Relaxed point defects in CuInBe2HgTe5 (P21)

Each is one defect in a periodic cell, named by the atoms that it adds and removes. Nearby atoms may have rearranged, and its site needn't be the most stable one. Unless it was free, the lattice is the bulk crystal's, which may come from another functional.

One interstitial H atom (Be12Cu6HHg6In6Te30, charge +1), relaxed in r2SCAN:
61
Lattice="7.4066 -7.0328 0.0214 -3.673 -7.0328 10.6538 -3.7336 -7.0328 -10.6752" pbc="T T T"
Te -2.693 -7.968 -8.536
Be 2.451 -14.071 -8.379
Te 2.535 -11.592 -8.239
Te -1.041 -11.195 -6.677
Te 1.437 -15.109 -6.395
Te 1.517 -8.082 -6.357
Hg -1.023 -6.888 -6.45
Be 1.28 -10.585 -6.344
Be 2.35 -14.085 -4.366
Hg 4.855 -10.448 -4.419
Te -5.187 -11.585 -4.332
Te 2.238 -11.586 -4.307
Hg -2.493 -10.797 -4.346
Te -2.732 -7.801 -4.295
Be 2.472 -7.044 -4.333
H -2.349 -6.82 -2.878
Te 1.181 -15.103 -2.435
Te 1.218 -8.073 -2.441
Be 1.252 -17.587 -2.292
Be 1.279 -10.557 -2.291
Be 1.3 -3.522 -2.297
Te -0.987 -4.409 -2.169
Te -0.973 -11.5 -2.098
Cu -1.163 -14.065 -2.035
Cu -1.009 -6.941 -1.907
Te -5.1 -11.267 -0.199
Te 2.33 -11.26 -0.175
Te 2.335 -4.228 -0.17
In -5.009 -14.096 -0.141
In 2.373 -14.089 -0.113
In 2.409 -7.054 -0.095
In -2.324 -17.62 0.09
In -2.371 -10.593 0.133
In 5.069 -10.578 0.133
Te -2.276 -14.792 0.176
Te -2.292 -7.763 0.172
Te 5.141 -7.749 0.169
Cu 1.198 -17.563 2.035
Cu 1.201 -10.539 2.039
Cu 1.199 -3.499 2.033
Te 1.048 -7.976 2.147
Te 1.06 -15.001 2.151
Be -1.196 -14.079 2.28
Be -1.204 -7.046 2.288
Te -1.133 -11.596 2.424
Te -1.131 -4.566 2.414
Te -4.713 -11.179 3.985
Te 2.689 -11.227 4.001
Be -2.385 -10.574 4.319
Be 4.998 -10.582 4.313
Te -2.189 -8.073 4.292
Hg 2.604 -13.982 4.404
Hg 2.546 -6.936 4.395
Hg 1.221 -10.457 6.243
Te -1.408 -11.577 6.345
Be -1.224 -7.076 6.33
Te 1.102 -14.732 6.64
Te 1.09 -7.697 6.653
Te -2.482 -8.074 8.225
Te 2.733 -11.489 8.496
Cu 2.588 -14.045 8.61

One interstitial H atom (Be12Cu6HHg6In6Te30, charge -1), loosely relaxed in r2SCAN:
61
Lattice="7.4066 -7.0328 0.0214 -3.673 -7.0328 10.6538 -3.7336 -7.0328 -10.6752" pbc="T T T"
Te -2.751 -7.983 -8.512
Be 2.392 -14.095 -8.358
Te 2.451 -11.61 -8.211
Te -1.122 -11.197 -6.617
Te 1.417 -15.11 -6.345
Be 1.212 -10.586 -6.297
Te 1.432 -8.08 -6.338
Hg -1.207 -6.99 -6.233
Hg 4.909 -10.519 -4.491
Te -5.242 -11.602 -4.351
Be 2.412 -14.103 -4.304
Te 2.252 -11.586 -4.292
Hg -2.558 -10.586 -4.251
Be 2.419 -7.048 -4.305
Te -2.707 -7.771 -4.023
Te 1.099 -15.128 -2.438
Te 1.162 -8.054 -2.43
Be 1.169 -17.617 -2.321
Be 1.201 -3.55 -2.298
Be 2.42 -10.178 -2.24
Te -1.036 -4.518 -2.193
Te -1.031 -11.508 -2.112
Cu -1.223 -7.081 -2.051
Cu -1.263 -14.032 -2.044
H 3.695 -9.721 -2.022
Te -5.214 -11.288 -0.206
Te 2.25 -4.215 -0.156
In 2.321 -14.159 -0.111
In -5.091 -14.116 -0.128
Te 2.158 -11.351 -0.08
In 2.352 -7.044 -0.125
In -2.449 -10.659 0.048
In 4.863 -10.595 -0.025
In -2.408 -17.638 0.111
Te -2.346 -14.81 0.173
Te -2.352 -7.81 0.165
Te 5.074 -7.765 0.195
Cu 1.111 -17.587 2.043
Cu 1.098 -10.523 2.105
Te 0.984 -7.956 2.138
Cu 1.121 -3.525 2.073
Te 0.982 -15.027 2.17
Be -1.275 -14.098 2.294
Be -1.282 -7.03 2.271
Te -1.24 -4.551 2.34
Te -1.222 -11.611 2.404
Te -4.722 -11.273 3.91
Te 2.635 -11.216 4.016
Be -2.441 -10.591 4.294
Be 4.963 -10.595 4.296
Te -2.255 -8.08 4.279
Hg 2.533 -13.972 4.421
Hg 2.526 -6.933 4.397
Hg 1.155 -10.443 6.248
Te -1.468 -11.578 6.335
Be -1.298 -7.076 6.32
Te 1.06 -14.773 6.613
Te 1.019 -7.696 6.64
Te -2.552 -8.092 8.219
Te 2.641 -11.512 8.502
Cu 2.506 -14.082 8.612
